Relaxed point defects in LiBaScS3 (Cmcm)

Each is one defect in a periodic cell, named by the atoms that it adds and removes. Nearby atoms may have rearranged, and its site needn't be the most stable one. Unless it was free, the lattice is the bulk crystal's, which may come from another functional.

One interstitial H atom (Ba10HLi10S30Sc10, charge +1), relaxed in r2SCAN:
61
Lattice="0 0 9.8365 -9.9133 -6.6918 0 9.9133 -6.6918 0" pbc="T T T"
Sc -0.001 -13.356 -0.001
Sc -6.001 -6.7 0.005
Sc 6.001 -6.699 0.004
H 0.058 -9.733 0.301
S -3.991 -8.374 0.506
S 0.013 -8.389 0.486
S 3.995 -8.375 0.508
S -1.967 -1.682 0.504
S 1.971 -1.682 0.504
S -1.989 -5.918 2.44
S 1.994 -5.912 2.443
Ba 0.002 -3.445 2.45
S 0.001 -12.539 2.463
Li -7.943 -7.095 2.462
Li -3.984 -7.114 2.475
Li 0.005 -7.095 2.497
Li 3.987 -7.112 2.475
Li 7.945 -7.094 2.462
S -5.948 -5.884 2.459
S 5.951 -5.882 2.458
Ba -3.947 -3.427 2.471
Ba 3.949 -3.426 2.471
Ba -2.034 -10.134 2.554
Ba 2.041 -10.135 2.567
S -3.98 -8.384 4.429
S 0.001 -8.383 4.403
S 3.982 -8.383 4.43
S -1.974 -1.697 4.406
S 1.975 -1.697 4.407
Sc -5.955 -6.705 4.919
Sc -2.002 -6.68 4.927
Sc 2.004 -6.679 4.928
Sc 5.958 -6.703 4.919
Sc 0 -0.031 4.91
S -1.992 -11.708 5.415
S 1.995 -11.709 5.417
S -3.961 -5.004 5.417
S 0.001 -5.02 5.425
S 3.964 -5.004 5.418
Ba -0.001 -9.982 7.189
Ba -3.966 -9.95 7.37
Ba 3.966 -9.95 7.37
S -5.968 -7.502 7.383
S -1.996 -7.509 7.386
S 1.997 -7.51 7.386
S 5.969 -7.503 7.382
Li -7.94 -6.269 7.385
Li -3.992 -6.287 7.354
Li 0.001 -6.308 7.393
Li 3.992 -6.288 7.355
Li 7.94 -6.27 7.384
Ba -1.963 -3.262 7.367
Ba 1.966 -3.262 7.368
S 0 -0.804 7.378
S -1.957 -11.651 9.332
S 1.953 -11.649 9.333
S -3.999 -4.981 9.315
S 3.999 -4.982 9.315
S -0.002 -5.114 9.386
Sc -2.161 -6.623 9.802
Sc 2.16 -6.626 9.805

One interstitial H atom (Ba10HLi10S30Sc10, charge -1), loosely relaxed in r2SCAN:
61
Lattice="0 0 9.8365 -9.9133 -6.6918 0 9.9133 -6.6918 0" pbc="T T T"
Sc 2.024 -6.68 0
Sc 9.895 -6.681 0
S -3.953 -8.367 0.49
S 0.021 -8.368 0.493
S 3.997 -8.358 0.521
S -1.989 -1.668 0.523
S 1.986 -1.675 0.491
S -0.017 -12.579 2.447
Ba -1.944 -10.069 2.448
Li -3.953 -7.087 2.448
S 2.023 -5.888 2.448
S 5.959 -5.624 2.352
Ba 3.946 -3.378 2.448
Ba 1.986 -10.115 2.453
Li -7.939 -7.088 2.451
Li 0.031 -7.087 2.451
Li 4.096 -7.124 2.505
Li 7.821 -7.125 2.505
S -5.95 -5.884 2.454
S -1.957 -5.883 2.454
Ba -3.959 -3.456 2.513
Ba 0.032 -3.423 2.453
H 5.954 -7.903 3.218
S -3.954 -8.364 4.401
S -0.017 -8.37 4.406
S 2.022 -1.678 4.407
S 3.786 -8.447 4.483
S -1.78 -1.758 4.479
Sc 5.959 -6.837 4.728
Sc -5.945 -6.689 4.918
Sc -1.964 -6.688 4.919
Sc 2.001 -6.698 4.918
Sc 0.002 -0.005 4.918
S -1.941 -11.711 5.383
S 2.016 -11.7 5.432
S -3.953 -5 5.442
S -0.01 -5.008 5.432
S 3.949 -5.018 5.384
Ba -3.954 -10.01 7.292
Ba 0.017 -9.974 7.34
S 5.96 -7.525 7.339
Li 3.986 -6.304 7.325
Li 7.931 -6.302 7.325
Ba 1.989 -3.28 7.341
Ba 3.971 -9.946 7.396
S -5.932 -7.524 7.375
S -1.977 -7.525 7.375
S 1.981 -7.504 7.396
Li -7.912 -6.293 7.383
Li -3.954 -6.299 7.38
Li 0.003 -6.293 7.383
Ba -1.964 -3.254 7.395
S 0.023 -0.81 7.395
S -1.959 -11.682 9.272
S 1.998 -11.687 9.326
S -3.954 -5.006 9.327
S 0.006 -4.996 9.327
S 3.962 -4.99 9.272
Sc -5.938 -6.691 9.831
Sc -1.97 -6.692 9.831
Sc 5.959 -6.662 9.811
